Relaxed point defects in NiSi64 (R-3m)

Each is one defect in a periodic cell, named by the atoms that it adds and removes. Nearby atoms may have rearranged, and its site needn't be the most stable one. Unless it was free, the lattice is the bulk crystal's, which may come from another functional.

One interstitial Cl atom (ClNiSi64, charge -1), loosely relaxed in r2SCAN:
66
Lattice="-7.7048 4.4484 6.3027 -7.7048 -4.4484 -6.3027 0 -8.8968 6.3027" pbc="T T T"
Ni -8.361 -4.764 -4.873
Si -7.699 -6.646 -3.56
Si -5.736 -3.312 -3.497
Si -9.594 -3.29 -3.444
Si -7.647 -4.4 -2.691
Si -7.064 -10.766 -0.662
Si -9.604 -7.819 -0.411
Si -5.697 -7.667 -0.428
Si -11.523 -4.45 -0.433
Si -7.724 -4.472 -0.361
Si -3.862 -4.444 -0.405
Si -13.441 -1.157 -0.446
Si -1.956 -1.223 -0.376
Si -9.612 -1.064 -0.422
Si -5.792 -1.13 -0.408
Si -7.582 -8.736 0.385
Si -9.65 -5.595 0.401
Si -5.767 -5.497 0.396
Si -3.881 -2.26 0.395
Si -11.51 -2.215 0.36
Si -7.722 -2.223 0.375
Si -13.36 -5.428 2.608
Si -11.545 -8.864 2.729
Si -7.659 -8.858 2.732
Si -5.764 -5.517 2.735
Si -1.913 -5.541 2.741
Si -11.51 -2.158 2.721
Si -7.69 -2.189 2.738
Si -5.777 1.126 2.741
Si -3.832 -8.858 2.76
Si -9.626 -5.544 2.751
Si -3.827 -2.203 2.753
Si -9.598 1.193 2.76
Si -5.753 -9.973 3.546
Si -9.605 -9.936 3.522
Si -11.564 -6.637 3.536
Si -7.695 -6.624 3.531
Si -3.878 -6.632 3.537
Si -9.612 -3.307 3.53
Si -5.766 -3.297 3.537
Si -1.904 -3.321 3.54
Si -13.441 -3.24 3.51
Si -7.707 0.041 3.541
Si -3.831 0.041 3.524
Si -11.505 0.057 3.552
Cl -1.482 -6.853 5.604
Si -11.631 -6.678 5.91
Si -4.186 -6.679 5.882
Si -7.812 -6.629 5.882
Si -9.626 -3.326 5.891
Si -5.759 -3.316 5.887
Si -7.728 -0.028 5.89
Si -5.746 -1.068 6.607
Si -6.009 -7.815 6.7
Si -9.685 -7.737 6.709
Si -3.86 -4.459 6.68
Si -11.553 -4.428 6.697
Si -7.7 -4.407 6.69
Si -9.664 -1.106 6.701
Si -7.656 2.191 6.659
Si -13.517 -7.88 6.762
Si -2.659 -8.155 7.022
Si -7.662 -4.383 9.055
Si -7.537 -2.077 9.635
Si -5.752 -5.537 9.817
Si -9.599 -5.477 9.883

One interstitial Cl atom (ClNiSi64, charge +1), loosely relaxed in r2SCAN:
66
Lattice="-7.7048 4.4484 6.3027 -7.7048 -4.4484 -6.3027 0 -8.8968 6.3027" pbc="T T T"
Ni -7.664 -4.442 -5.756
Si -7.691 -6.734 -3.599
Si -9.651 -3.312 -3.59
Si -5.67 -3.279 -3.621
Si -7.63 -4.419 -3.076
Si -7.593 -4.383 -0.751
Si -9.646 -7.872 -0.535
Si -7.678 -11.088 -0.382
Si -5.775 -7.78 -0.395
Si -9.642 -5.54 -0.393
Si -11.624 -4.382 -0.416
Si -3.835 -4.446 -0.374
Si -13.454 -1.099 -0.4
Si -9.614 -1.101 -0.39
Si -5.771 -1.129 -0.392
Si -1.908 -1.116 -0.399
Si -5.797 -5.544 0.346
Si -7.71 -2.265 0.343
Si -7.708 -8.855 0.413
Si -11.534 -2.183 0.429
Si -3.837 -2.216 0.398
Cl -8.714 -5.492 1.544
Si -11.533 -8.945 2.727
Si -5.804 -5.568 2.747
Si -1.907 -5.594 2.73
Si -13.493 -5.547 2.742
Si -7.716 -2.287 2.729
Si -3.857 -2.242 2.747
Si -7.716 -8.869 2.789
Si -3.841 -8.914 2.763
Si -11.561 -2.22 2.789
Si -9.615 1.107 2.777
Si -5.748 1.089 2.774
Si -11.622 -6.735 3.524
Si -3.854 -6.672 3.49
Si -9.647 -5.582 3.49
Si -5.781 -3.352 3.541
Si -1.929 -3.394 3.451
Si -7.689 -0.043 3.492
Si -3.837 -0.01 3.537
Si -9.615 -10.011 3.56
Si -5.778 -9.986 3.553
Si -13.475 -3.339 3.556
Si -11.531 0.009 3.572
Si -9.653 -3.254 3.697
Si -7.601 -6.735 3.819
Si -3.856 -6.665 5.845
Si -7.688 -0.048 5.845
Si -11.482 -6.641 5.874
Si -5.779 -3.35 5.899
Si -9.62 -3.289 6.013
Si -7.611 -6.701 6.119
Si -9.6 -7.788 6.732
Si -13.381 -7.711 6.667
Si -1.964 -7.737 6.678
Si -3.854 -4.451 6.668
Si -11.554 -4.43 6.713
Si -9.609 -1.083 6.716
Si -5.774 -1.134 6.69
Si -7.679 2.145 6.663
Si -5.694 -7.824 6.756
Si -7.687 -4.427 6.757
Si -7.678 -4.442 9.104
Si -9.611 -5.56 9.859
Si -5.753 -5.577 9.854
Si -7.692 -2.215 9.87

One interstitial Cl atom (ClNiSi64, atomic moments summing to 0.3 μB), loosely relaxed in r2SCAN:
66
Lattice="-7.7048 4.4484 6.3027 -7.7048 -4.4484 -6.3027 0 -8.8968 6.3027" pbc="T T T"
Ni -8.386 -4.8 -4.86
Si -7.696 -6.66 -3.554
Si -5.746 -3.302 -3.508
Si -9.605 -3.289 -3.443
Si -7.645 -4.41 -2.699
Si -7.085 -10.772 -0.648
Si -9.606 -7.818 -0.409
Si -5.692 -7.662 -0.427
Si -7.729 -4.464 -0.366
Si -11.531 -4.438 -0.442
Si -3.864 -4.442 -0.41
Si -13.448 -1.152 -0.445
Si -1.964 -1.232 -0.381
Si -9.616 -1.065 -0.422
Si -5.799 -1.131 -0.406
Si -7.575 -8.733 0.389
Si -9.653 -5.589 0.39
Si -5.768 -5.494 0.393
Si -3.888 -2.266 0.399
Si -11.514 -2.211 0.359
Si -7.726 -2.223 0.377
Si -13.343 -5.429 2.605
Si -11.545 -8.861 2.733
Si -7.659 -8.855 2.737
Si -9.617 -5.538 2.744
Si -5.761 -5.52 2.737
Si -11.509 -2.156 2.72
Si -7.694 -2.192 2.739
Si -3.835 -8.857 2.76
Si -1.903 -5.544 2.753
Si -3.829 -2.211 2.755
Si -5.795 1.127 2.752
Si -9.607 1.193 2.757
Si -5.754 -9.969 3.545
Si -9.604 -9.933 3.52
Si -11.546 -6.635 3.529
Si -7.691 -6.625 3.53
Si -9.613 -3.305 3.528
Si -5.768 -3.3 3.536
Si -1.903 -3.324 3.542
Si -13.432 -3.243 3.509
Si -7.717 0.033 3.542
Si -3.846 0.031 3.517
Si -11.513 0.058 3.543
Si -3.87 -6.639 3.552
Cl -1.479 -6.852 5.6
Si -11.613 -6.656 5.901
Si -4.187 -6.686 5.909
Si -7.819 -6.626 5.883
Si -9.619 -3.319 5.891
Si -5.759 -3.319 5.889
Si -7.731 -0.025 5.891
Si -5.745 -1.069 6.6
Si -13.491 -7.866 6.745
Si -6.018 -7.819 6.71
Si -9.69 -7.741 6.701
Si -3.858 -4.463 6.687
Si -11.544 -4.416 6.698
Si -7.697 -4.407 6.694
Si -9.663 -1.102 6.704
Si -7.655 2.187 6.665
Si -2.621 -8.141 7.005
Si -7.661 -4.384 9.059
Si -7.516 -2.083 9.638
Si -5.753 -5.535 9.816
Si -9.601 -5.476 9.876
